Relaxed structures: La2Sc2Ge2N

One point defect at a time was put into La2Sc2Ge2N: Sc vacancy; Ge-on-Sc antisite; La-on-Sc antisite. The perfect cell has 35 atoms. Its lattice was held, and the atoms relaxed.

A neutral Sc vacancy in La2Sc2Ge2N (I4/mmm), 35-atom cell, relaxed in r2SCAN:
{"group": "C2/m", "cell": {"a": 13.919, "b": 16.007, "c": 9.842, "beta": 135.0}, "sites": [["Ge", "4g", 0, 0.1251, 0], ["Ge", "8j", 0.1036, 0.3708, 0.8124], ["Ge", "8j", 0.2002, 0.1245, 0.5981], ["La", "4g", 0, 0.3333, 0], ["La", "8j", 0.0998, 0.1666, 0.7984], ["La", "8j", 0.1951, 0.3403, 0.5983], ["N", "2b", 0, 0.5, 0], ["N", "4i", 0.1043, 0, 0.8029], ["N", "4i", 0.2122, 0.5, 0.6074], ["Sc", "2c", 0, 0, 0.5], ["Sc", "4i", 0.0903, 0.5, 0.3055], ["Sc", "4i", 0.0926, 0, 0.2872], ["Sc", "4i", 0.2002, 0.5, 0.1102], ["Sc", "4i", 0.2214, 0, 0.1179]]}

A neutral Sc vacancy in La2Sc2Ge2N (I4/mmm), 35-atom cell, relaxed in PBEsol:
{"group": "C2/m", "cell": {"a": 13.773, "b": 15.804, "c": 9.739, "beta": 135.0}, "sites": [["Ge", "4g", 0, 0.1245, 0], ["Ge", "8j", 0.1037, 0.3711, 0.8125], ["Ge", "8j", 0.2006, 0.1244, 0.5984], ["La", "4g", 0, 0.3326, 0], ["La", "8j", 0.0994, 0.167, 0.7978], ["La", "8j", 0.1953, 0.3396, 0.5984], ["N", "2b", 0, 0.5, 0], ["N", "4i", 0.1038, 0, 0.8029], ["N", "4i", 0.2106, 0.5, 0.6062], ["Sc", "2c", 0, 0, 0.5], ["Sc", "4i", 0.0906, 0.5, 0.3043], ["Sc", "4i", 0.0934, 0, 0.2892], ["Sc", "4i", 0.2001, 0.5, 0.1085], ["Sc", "4i", 0.2193, 0, 0.1164]]}

A neutral Ge-on-Sc antisite in La2Sc2Ge2N (I4/mmm), 35-atom cell, relaxed in r2SCAN:
{"group": "C2/m", "cell": {"a": 13.919, "b": 16.007, "c": 9.842, "beta": 135.0}, "sites": [["Ge", "2d", 0, 0.5, 0.5], ["Ge", "4g", 0, 0.125, 0], ["Ge", "8j", 0.1032, 0.3728, 0.8108], ["Ge", "8j", 0.2005, 0.1251, 0.5991], ["La", "4g", 0, 0.3332, 0], ["La", "8j", 0.0987, 0.1672, 0.7975], ["La", "8j", 0.1968, 0.3367, 0.6], ["N", "2b", 0, 0.5, 0], ["N", "4i", 0.1022, 0, 0.8006], ["N", "4i", 0.2116, 0.5, 0.607], ["Sc", "2c", 0, 0, 0.5], ["Sc", "4i", 0.0944, 0.5, 0.2999], ["Sc", "4i", 0.096, 0, 0.2945], ["Sc", "4i", 0.2013, 0.5, 0.1083], ["Sc", "4i", 0.2072, 0, 0.1027]]}

A neutral Ge-on-Sc antisite in La2Sc2Ge2N (I4/mmm), 35-atom cell, relaxed in PBEsol:
{"group": "C2/m", "cell": {"a": 13.773, "b": 15.804, "c": 9.739, "beta": 135.0}, "sites": [["Ge", "2d", 0, 0.5, 0.5], ["Ge", "4g", 0, 0.1247, 0], ["Ge", "8j", 0.1022, 0.3739, 0.8076], ["Ge", "8j", 0.2004, 0.1253, 0.5994], ["La", "4g", 0, 0.3329, 0], ["La", "8j", 0.0989, 0.1672, 0.7984], ["La", "8j", 0.1968, 0.3357, 0.5995], ["N", "2b", 0, 0.5, 0], ["N", "4i", 0.102, 0, 0.8008], ["N", "4i", 0.2103, 0.5, 0.6057], ["Sc", "2c", 0, 0, 0.5], ["Sc", "4i", 0.0965, 0.5, 0.2998], ["Sc", "4i", 0.0967, 0, 0.2962], ["Sc", "4i", 0.201, 0.5, 0.1059], ["Sc", "4i", 0.2048, 0, 0.1021]]}

A neutral La-on-Sc antisite in La2Sc2Ge2N (I4/mmm), 35-atom cell, relaxed in r2SCAN:
{"group": "C2/m", "cell": {"a": 13.919, "b": 16.007, "c": 9.842, "beta": 135.0}, "sites": [["Ge", "4g", 0, 0.125, 0], ["Ge", "8j", 0.104, 0.3702, 0.8105], ["Ge", "8j", 0.1982, 0.1245, 0.601], ["La", "2d", 0, 0.5, 0.5], ["La", "4g", 0, 0.332, 0], ["La", "8j", 0.0989, 0.1685, 0.7984], ["La", "8j", 0.2057, 0.3312, 0.6004], ["N", "2b", 0, 0.5, 0], ["N", "4i", 0.1032, 0, 0.8029], ["N", "4i", 0.217, 0.5, 0.6067], ["Sc", "2c", 0, 0, 0.5], ["Sc", "4i", 0.0942, 0, 0.2998], ["Sc", "4i", 0.1098, 0.5, 0.3016], ["Sc", "4i", 0.1911, 0, 0.0969], ["Sc", "4i", 0.1975, 0.5, 0.0899]]}

A neutral La-on-Sc antisite in La2Sc2Ge2N (I4/mmm), 35-atom cell, relaxed in PBEsol:
{"group": "C2/m", "cell": {"a": 13.773, "b": 15.804, "c": 9.739, "beta": 135.0}, "sites": [["Ge", "4g", 0, 0.1251, 0], ["Ge", "8j", 0.1042, 0.3704, 0.8115], ["Ge", "8j", 0.1985, 0.1248, 0.6009], ["La", "2d", 0, 0.5, 0.5], ["La", "4g", 0, 0.3315, 0], ["La", "8j", 0.0989, 0.1689, 0.7978], ["La", "8j", 0.205, 0.3314, 0.6008], ["N", "2b", 0, 0.5, 0], ["N", "4i", 0.1035, 0, 0.8026], ["N", "4i", 0.2171, 0.5, 0.6071], ["Sc", "2c", 0, 0, 0.5], ["Sc", "4i", 0.0933, 0, 0.2981], ["Sc", "4i", 0.1082, 0.5, 0.3019], ["Sc", "4i", 0.1934, 0, 0.0976], ["Sc", "4i", 0.1975, 0.5, 0.0922]]}
